Relaxed structures from a DFT study of Co on Ge's site at the 90° Shockley partial in Ge (Fd-3m)

They can include metastable forms and reference structures, such as a clean host or a free molecule. Learned potentials proposed many of the starting structures, and made any amorphous part.

The defect in the dipole's cell (CoGe575, charge +1, net moment 1.9 μB), relaxed in r2SCAN:
576
Lattice="19.6782 -19.7375 0.0104 21.9969 19.7375 -0.0297 0 0 16.0607" pbc="T T T"
Ge 20.5 -16.854 0.023
Ge 22.785 -16.017 0.018
Ge 15.724 -13.574 0.017
Ge 22.693 -13.556 0.01
Ge 18.044 -12.743 0.016
Ge 24.975 -12.69 0.004
Ge 11.01 -10.3 0.018
Ge 18.017 -10.273 0.01
Ge 24.951 -10.244 -0.003
Ge 20.34 -9.453 0.005
Ge 20.375 -6.987 0.004
Ge 15.732 -6.159 0.001
Ge 22.701 -6.163 -0.004
Ge 29.592 -6.174 -0.006
Ge 8.615 -6.146 0.011
Ge 36.291 -3.767 0.006
Ge 8.53 -3.669 0.001
Ge 15.837 -3.688 0
Ge 22.814 -3.699 -0.004
Ge 3.829 -2.88 0.026
Ge 18.21 -2.878 -0.003
Ge 18.531 -0.424 0.005
Ge 38.249 -0.44 0.012
Ge 35.893 0.347 -0.005
Ge 1.123 0.415 0.043
Ge 35.498 2.811 0.015
Ge 7.673 2.918 -0.004
Ge 21.16 2.871 -0.005
Ge 14.361 3.021 0.012
Ge 30.64 3.561 0.032
Ge 23.508 3.699 -0.007
Ge 37.809 3.693 0.002
Ge 16.663 3.768 -0.002
Ge 30.662 6.072 0.016
Ge 16.723 6.206 0.001
Ge 23.616 6.162 -0.005
Ge 33.002 6.93 -0.005
Ge 19.029 7.008 -0.006
Ge 25.958 6.969 -0.003
Ge 25.987 9.44 -0.003
Ge 19.048 9.458 0
Ge 14.454 10.266 0.017
Ge 21.353 10.282 -0.007
Ge 28.321 10.253 0.01
Ge 14.42 12.705 0.049
Ge 21.314 12.741 -0.005
Ge 28.294 12.734 -0.002
Ge 16.707 13.53 -0.002
Ge 23.621 13.562 -0.007
Ge 23.52 16.024 -0.005
Ge 18.875 16.837 0.004
Ge 31.921 -2.771 0.057
Ge 3.49 -0.414 0.089
Ge 7.95 0.449 0.075
Ge 13.928 0.643 0.272
Co 32.588 -0.562 0.683
Ge 11.607 0.65 1.303
Ge 11.044 3.003 1.84
Ge 12.199 -6.085 1.944
Ge 12.235 -3.579 1.876
Ge 34.659 -0.579 1.94
Ge 28.974 -0.492 1.923
Ge 24.366 0.402 1.921
Ge 8.717 7.071 1.934
Ge 17.037 -16.853 2.03
Ge 19.334 -16.017 2.03
Ge 19.23 -13.557 2.021
Ge 26.124 -13.523 1.997
Ge 14.511 -12.788 2.025
Ge 21.534 -12.732 2.015
Ge 14.505 -10.293 2.013
Ge 21.502 -10.272 2.009
Ge 28.377 -10.241 1.975
Ge 16.842 -9.46 2.02
Ge 30.691 -9.484 1.993
Ge 9.842 -9.441 2.027
Ge 23.807 -9.438 2.006
Ge 30.681 -7.06 1.993
Ge 16.878 -6.98 2.02
Ge 23.839 -6.985 2.002
Ge 9.846 -6.93 2.014
Ge 19.222 -6.168 2.012
Ge 26.152 -6.169 1.99
Ge 5.034 -3.691 2.039
Ge 19.333 -3.699 2.015
Ge 26.255 -3.716 1.986
Ge 35.195 -2.968 2.042
Ge 21.683 -2.873 1.999
Ge 28.578 -2.93 2.007
Ge 7.356 -2.828 2.046
Ge 14.68 -2.816 1.985
Ge 21.987 -0.418 1.982
Ge 17.495 0.424 2.033
Ge 39.354 0.419 2.003
Ge 4.263 2.888 2.018
Ge 17.722 2.883 2.01
Ge 24.671 2.857 1.986
Ge 27.067 3.635 1.979
Ge 34.2 3.554 2.014
Ge 20.045 3.705 2.003
Ge 6.51 3.77 1.98
Ge 13.274 3.899 1.993
Ge 27.136 6.119 1.992
Ge 34.17 6.066 2.003
Ge 20.15 6.164 2.002
Ge 13.299 6.306 2.005
Ge 29.499 6.909 2.034
Ge 15.608 7.041 2.008
Ge 22.47 6.992 2
Ge 29.513 9.418 2.014
Ge 15.608 9.472 2.018
Ge 22.503 9.456 2.003
Ge 17.904 10.285 2.006
Ge 24.825 10.276 2.001
Ge 17.861 12.731 2.008
Ge 24.797 12.745 2.003
Ge 20.151 13.557 2.005
Ge 27.118 13.576 2.005
Ge 20.044 16.009 2.002
Ge 22.327 16.847 1.999
Ge 22.006 19.31 2.01
Ge 32.944 -6.205 2.061
Ge 32.905 -3.746 2.098
Ge 15.181 -0.384 2.082
Ge 4.667 0.434 2.094
Ge 31.788 2.712 2.074
Ge 7.082 -0.357 2.2
Ge 31.347 0.237 2.468
Ge 11.741 -0.356 3.607
Ge 11.131 -2.766 3.91
Ge 25.413 -0.431 3.949
Ge 27.755 0.359 3.886
Ge 35.814 0.38 3.902
Ge 9.888 3.855 3.861
Ge 9.872 6.28 3.918
Ge 20.507 -16.85 4.038
Ge 22.789 -16.012 4.035
Ge 15.733 -13.574 4.028
Ge 22.688 -13.558 4.024
Ge 18.052 -12.745 4.027
Ge 24.977 -12.728 4.015
Ge 11.008 -10.304 4.031
Ge 18.024 -10.277 4.022
Ge 24.939 -10.282 4.01
Ge 20.346 -9.456 4.017
Ge 27.232 -9.464 3.992
Ge 13.336 -9.429 4.012
Ge 20.382 -6.992 4.013
Ge 27.237 -7.035 4.001
Ge 13.352 -6.924 3.987
Ge 29.547 -6.303 4.004
Ge 22.703 -6.163 4.007
Ge 8.685 -6.059 4.032
Ge 15.715 -6.13 4.025
Ge 29.576 -3.897 4.014
Ge 36.323 -3.768 4.049
Ge 22.815 -3.703 4
Ge 15.791 -3.648 4.032
Ge 8.671 -3.536 4.026
Ge 3.801 -2.889 4.036
Ge 18.186 -2.862 4.023
Ge 25.142 -2.884 3.988
Ge 3.47 -0.423 4.043
Ge 38.204 -0.433 3.976
Ge 1.141 0.422 4.022
Ge 20.883 0.415 4.021
Ge 28.193 2.797 4.015
Ge 35.502 2.842 4.006
Ge 14.296 2.91 3.977
Ge 21.172 2.872 4.006
Ge 7.621 3.018 4.015
Ge 16.608 3.714 4.011
Ge 23.522 3.695 3.992
Ge 37.82 3.697 4.004
Ge 16.7 6.17 4.013
Ge 23.627 6.164 4
Ge 33.003 6.925 4.016
Ge 19.011 6.985 4.007
Ge 25.973 6.974 3.994
Ge 12.161 7.076 4.008
Ge 19.038 9.438 4.008
Ge 12.151 9.498 4.012
Ge 26.006 9.455 4.002
Ge 14.456 10.275 4.019
Ge 21.342 10.269 4.01
Ge 28.345 10.289 4.011
Ge 14.431 12.71 4.039
Ge 21.306 12.729 4.011
Ge 28.341 12.787 4.006
Ge 16.717 13.529 4.025
Ge 23.61 13.552 4.008
Ge 23.501 16.012 4.005
Ge 18.895 16.848 4.01
Ge 18.508 -0.408 4.079
Ge 14.036 0.447 4.061
Ge 30.643 3.525 4.114
Ge 30.661 6.05 4.063
Ge 31.802 -2.994 4.182
Ge 8.046 0.629 4.302
Ge 31.254 -0.657 4.8
Ge 10.358 0.638 5.342
Ge 28.922 -0.645 5.763
Ge 10.923 2.981 5.869
Ge 17.02 -16.86 6.048
Ge 19.323 -16.027 6.046
Ge 19.223 -13.565 6.039
Ge 26.121 -13.51 6.037
Ge 14.555 -12.739 6.035
Ge 21.528 -12.742 6.034
Ge 14.528 -10.261 6.018
Ge 21.491 -10.283 6.028
Ge 28.384 -10.257 5.995
Ge 23.795 -9.458 6.017
Ge 30.685 -9.459 6.03
Ge 9.839 -9.446 6.039
Ge 16.861 -9.445 6.026
Ge 16.893 -6.975 6.021
Ge 23.817 -7.008 6.018
Ge 30.681 -7.038 6.035
Ge 9.844 -6.94 6.036
Ge 19.235 -6.165 6.019
Ge 26.122 -6.205 6.008
Ge 12.193 -6.092 6.011
Ge 26.185 -3.767 6.009
Ge 5.016 -3.712 6.032
Ge 19.349 -3.702 6.016
Ge 12.222 -3.588 5.985
Ge 28.486 -3.024 5.995
Ge 21.698 -2.873 6.009
Ge 35.179 -2.918 6.041
Ge 7.319 -2.823 6.022
Ge 22.009 -0.42 6.013
Ge 34.925 -0.446 5.997
Ge 24.354 0.416 5.979
Ge 39.364 0.414 5.978
Ge 4.267 2.899 6.033
Ge 17.708 2.877 6.021
Ge 24.65 2.871 6.006
Ge 13.234 3.744 5.993
Ge 20.041 3.697 6.01
Ge 27.025 3.674 5.999
Ge 34.319 3.671 6.041
Ge 6.519 3.791 6.044
Ge 27.119 6.146 6.01
Ge 34.232 6.146 6.022
Ge 13.268 6.191 6
Ge 20.147 6.16 6.014
Ge 29.475 6.943 6.038
Ge 8.732 7.047 5.953
Ge 15.572 7.001 6.015
Ge 22.472 6.981 6.009
Ge 15.589 9.447 6.026
Ge 22.502 9.446 6.014
Ge 29.504 9.438 6.022
Ge 17.897 10.249 6.016
Ge 24.825 10.263 6.011
Ge 17.867 12.692 6.016
Ge 24.791 12.732 6.012
Ge 20.149 13.555 6.017
Ge 27.11 13.558 6.013
Ge 20.054 16.014 6.018
Ge 22.339 16.85 6.017
Ge 22.044 19.319 6.003
Ge 32.981 -6.262 6.076
Ge 32.961 -3.842 6.133
Ge 14.635 -2.815 6.064
Ge 6.8 -0.384 6.133
Ge 4.495 0.43 6.076
Ge 17.325 0.43 6.088
Ge 32.001 2.793 6.137
Ge 14.899 -0.346 6.199
Ge 32.651 0.392 6.47
Ge 10.226 -0.39 7.623
Ge 27.931 0.346 7.841
Ge 10.853 -2.803 7.918
Ge 25.517 -0.431 7.947
Ge 9.89 3.84 7.91
Ge 22.785 -16.019 8.05
Ge 15.733 -13.564 8.05
Ge 22.692 -13.559 8.042
Ge 18.052 -12.737 8.048
Ge 24.973 -12.694 8.036
Ge 11.009 -10.297 8.05
Ge 18.02 -10.268 8.041
Ge 24.946 -10.25 8.03
Ge 13.345 -9.454 8.027
Ge 20.342 -9.45 8.035
Ge 27.248 -9.433 8.002
Ge 13.379 -6.965 8.002
Ge 20.374 -6.985 8.034
Ge 27.269 -6.992 8.016
Ge 15.733 -6.158 8.031
Ge 22.698 -6.163 8.026
Ge 29.577 -6.192 8.036
Ge 8.614 -6.146 8.042
Ge 36.325 -3.796 8.021
Ge 8.528 -3.669 8.032
Ge 15.838 -3.687 8.03
Ge 22.806 -3.699 8.025
Ge 29.613 -3.746 8.042
Ge 18.211 -2.877 8.024
Ge 25.137 -2.877 8.013
Ge 18.533 -0.423 8.029
Ge 38.346 -0.435 8.016
Ge 20.871 0.417 8.001
Ge 36.044 0.38 7.979
Ge 28.21 2.812 7.977
Ge 7.672 2.917 8.027
Ge 21.16 2.871 8.021
Ge 14.361 3.021 8.041
Ge 23.508 3.698 8.014
Ge 37.827 3.706 8.039
Ge 16.663 3.771 8.025
Ge 30.652 6.085 8.039
Ge 16.721 6.211 8.026
Ge 23.615 6.161 8.021
Ge 9.865 6.262 7.962
Ge 33 6.935 8.025
Ge 12.165 7.036 8.003
Ge 19.03 7.006 8.023
Ge 25.957 6.968 8.021
Ge 25.986 9.44 8.024
Ge 12.159 9.457 8.008
Ge 19.049 9.455 8.028
Ge 14.46 10.254 8.043
Ge 21.354 10.28 8.022
Ge 28.321 10.25 8.034
Ge 21.316 12.739 8.024
Ge 28.293 12.733 8.026
Ge 16.724 13.506 8.017
Ge 23.622 13.561 8.023
Ge 23.521 16.023 8.025
Ge 18.898 16.834 8.027
Ge 20.502 -16.855 8.056
Ge 3.83 -2.881 8.057
Ge 3.492 -0.416 8.124
Ge 1.128 0.414 8.083
Ge 7.946 0.448 8.107
Ge 35.525 2.819 8.052
Ge 30.622 3.585 8.059
Ge 14.436 12.685 8.074
Ge 31.923 -2.982 8.168
Ge 13.93 0.642 8.301
Ge 32.498 -0.648 8.723
Ge 11.608 0.649 9.333
Ge 34.791 -0.638 9.8
Ge 12.236 -3.578 9.906
Ge 11.044 3.001 9.87
Ge 26.122 -13.528 10.028
Ge 21.533 -12.734 10.047
Ge 14.5 -10.3 10.043
Ge 21.499 -10.274 10.04
Ge 28.375 -10.25 10.006
Ge 30.69 -9.497 10.023
Ge 23.803 -9.441 10.038
Ge 30.681 -7.078 10.027
Ge 23.832 -6.987 10.034
Ge 9.846 -6.929 10.045
Ge 19.219 -6.17 10.043
Ge 26.142 -6.17 10.022
Ge 12.199 -6.085 9.975
Ge 19.328 -3.7 10.045
Ge 26.235 -3.716 10.023
Ge 35.221 -3.029 10.048
Ge 21.676 -2.875 10.03
Ge 14.682 -2.815 10.015
Ge 28.796 -0.45 9.967
Ge 21.968 -0.418 10.011
Ge 24.335 0.407 9.954
Ge 17.724 2.886 10.038
Ge 24.659 2.86 10.014
Ge 34.168 3.525 10.043
Ge 27.05 3.646 10.007
Ge 20.048 3.704 10.033
Ge 6.508 3.766 10.012
Ge 13.275 3.898 10.023
Ge 34.158 6.048 10.03
Ge 27.13 6.127 10.021
Ge 20.15 6.164 10.033
Ge 13.301 6.303 10.035
Ge 15.611 7.037 10.038
Ge 22.472 6.99 10.03
Ge 8.716 7.065 9.964
Ge 29.51 9.422 10.044
Ge 15.613 9.465 10.049
Ge 22.502 9.455 10.034
Ge 17.908 10.279 10.036
Ge 24.825 10.274 10.032
Ge 17.867 12.723 10.039
Ge 24.796 12.744 10.035
Ge 20.155 13.554 10.035
Ge 27.118 13.573 10.036
Ge 20.05 16.007 10.034
Ge 22.331 16.845 10.033
Ge 17.039 -16.857 10.068
Ge 19.335 -16.019 10.064
Ge 19.229 -13.559 10.053
Ge 14.501 -12.798 10.055
Ge 16.838 -9.465 10.05
Ge 9.84 -9.44 10.058
Ge 16.875 -6.983 10.051
Ge 32.971 -6.288 10.115
Ge 5.032 -3.692 10.072
Ge 28.546 -2.914 10.055
Ge 7.355 -2.829 10.078
Ge 15.185 -0.383 10.112
Ge 4.661 0.431 10.133
Ge 17.502 0.426 10.062
Ge 39.356 0.415 10.053
Ge 31.704 2.765 10.135
Ge 4.262 2.885 10.051
Ge 29.491 6.917 10.063
Ge 22.008 19.308 10.053
Ge 32.954 -3.868 10.17
Ge 7.077 -0.358 10.234
Ge 31.084 0.358 10.406
Ge 11.745 -0.357 11.637
Ge 11.132 -2.766 11.941
Ge 35.722 0.335 11.919
Ge 27.656 0.383 11.945
Ge 9.889 3.852 11.892
Ge 9.873 6.277 11.949
Ge 24.974 -12.731 12.045
Ge 24.935 -10.285 12.04
Ge 20.339 -9.462 12.047
Ge 27.229 -9.468 12.02
Ge 13.333 -9.433 12.042
Ge 20.374 -6.998 12.045
Ge 27.231 -7.04 12.028
Ge 13.352 -6.927 12.018
Ge 29.54 -6.309 12.027
Ge 22.694 -6.167 12.039
Ge 29.569 -3.904 12.037
Ge 22.801 -3.708 12.033
Ge 25.121 -2.884 12.023
Ge 25.348 -0.426 11.999
Ge 38.145 -0.443 12
Ge 35.472 2.809 12.03
Ge 14.298 2.91 12.008
Ge 21.172 2.872 12.04
Ge 7.622 3.016 12.046
Ge 16.61 3.714 12.043
Ge 23.521 3.695 12.028
Ge 37.796 3.676 12.032
Ge 16.701 6.169 12.046
Ge 23.627 6.164 12.034
Ge 32.994 6.917 12.046
Ge 19.012 6.986 12.04
Ge 25.973 6.974 12.03
Ge 12.162 7.07 12.039
Ge 19.037 9.441 12.044
Ge 12.153 9.49 12.042
Ge 26.005 9.456 12.035
Ge 21.342 10.27 12.043
Ge 28.344 10.288 12.045
Ge 21.304 12.73 12.046
Ge 28.341 12.787 12.039
Ge 23.609 13.552 12.042
Ge 23.498 16.012 12.042
Ge 18.897 16.847 12.041
Ge 20.505 -16.853 12.073
Ge 22.787 -16.014 12.067
Ge 15.719 -13.591 12.057
Ge 22.685 -13.561 12.055
Ge 18.04 -12.756 12.058
Ge 11.006 -10.309 12.061
Ge 18.017 -10.286 12.052
Ge 8.684 -6.059 12.063
Ge 15.713 -6.132 12.056
Ge 36.331 -3.777 12.08
Ge 15.791 -3.648 12.063
Ge 8.671 -3.536 12.057
Ge 3.798 -2.89 12.071
Ge 18.186 -2.862 12.055
Ge 3.46 -0.425 12.084
Ge 18.509 -0.407 12.113
Ge 1.126 0.418 12.071
Ge 14.04 0.447 12.091
Ge 20.884 0.415 12.061
Ge 28.16 2.813 12.051
Ge 30.642 6.073 12.105
Ge 14.466 10.247 12.064
Ge 14.447 12.671 12.094
Ge 16.72 13.52 12.056
Ge 31.8 -3.013 12.179
Ge 30.598 3.566 12.172
Ge 8.048 0.627 12.333
Ge 31.235 -0.654 12.674
Ge 10.361 0.638 13.372
Ge 28.923 -0.648 13.735
Ge 10.925 2.981 13.9
Ge 14.519 -10.276 14.047
Ge 28.383 -10.257 14.023
Ge 23.792 -9.46 14.047
Ge 23.814 -7.011 14.047
Ge 26.118 -6.205 14.034
Ge 12.193 -6.093 14.041
Ge 26.181 -3.769 14.033
Ge 19.345 -3.705 14.05
Ge 12.223 -3.588 14.015
Ge 28.48 -3.024 14.014
Ge 21.694 -2.875 14.045
Ge 34.803 -0.484 14.035
Ge 24.344 0.417 14.044
Ge 39.291 0.399 14.025
Ge 24.646 2.872 14.047
Ge 13.235 3.744 14.025
Ge 20.042 3.697 14.044
Ge 27.02 3.675 14.049
Ge 34.21 6.112 14.049
Ge 13.269 6.191 14.032
Ge 20.147 6.161 14.047
Ge 8.732 7.046 13.983
Ge 22.472 6.982 14.043
Ge 22.502 9.446 14.047
Ge 24.825 10.262 14.045
Ge 24.791 12.731 14.044
Ge 27.111 13.557 14.045
Ge 21.999 19.317 14.045
Ge 17.004 -16.868 14.076
Ge 19.311 -16.035 14.075
Ge 19.215 -13.572 14.069
Ge 26.121 -13.51 14.067
Ge 14.536 -12.761 14.063
Ge 21.522 -12.747 14.064
Ge 21.488 -10.287 14.058
Ge 16.853 -9.455 14.057
Ge 30.684 -9.465 14.056
Ge 9.839 -9.448 14.069
Ge 16.888 -6.982 14.052
Ge 30.678 -7.042 14.057
Ge 9.845 -6.941 14.066
Ge 32.973 -6.263 14.104
Ge 19.23 -6.169 14.051
Ge 5.017 -3.712 14.065
Ge 35.159 -2.934 14.057
Ge 7.319 -2.824 14.053
Ge 14.635 -2.815 14.096
Ge 22.003 -0.421 14.062
Ge 4.499 0.43 14.107
Ge 17.326 0.43 14.122
Ge 4.268 2.899 14.063
Ge 17.709 2.876 14.054
Ge 34.273 3.623 14.065
Ge 6.521 3.791 14.074
Ge 27.117 6.147 14.05
Ge 29.472 6.949 14.084
Ge 15.575 6.995 14.054
Ge 15.592 9.438 14.071
Ge 29.502 9.442 14.061
Ge 17.894 10.256 14.054
Ge 17.86 12.703 14.06
Ge 20.144 13.558 14.052
Ge 20.044 16.018 14.057
Ge 22.33 16.851 14.053
Ge 32.93 -3.838 14.162
Ge 6.803 -0.385 14.164
Ge 14.899 -0.346 14.231
Ge 31.947 2.724 14.154
Ge 32.481 0.26 14.519
Ge 10.229 -0.39 15.652
Ge 10.854 -2.804 15.948
Ge 28.018 0.323 15.875
Ge 9.891 3.842 15.94
Ge 27.255 -9.423 16.03
Ge 13.379 -6.967 16.031
Ge 27.28 -6.977 16.039
Ge 29.662 -3.718 16.042
Ge 25.148 -2.876 16.043
Ge 25.569 -0.434 15.985
Ge 20.867 0.417 16.044
Ge 28.229 2.797 16.014
Ge 9.864 6.265 15.993
Ge 12.164 7.039 16.034
Ge 12.157 9.463 16.04
Ge 13.345 -9.457 16.057
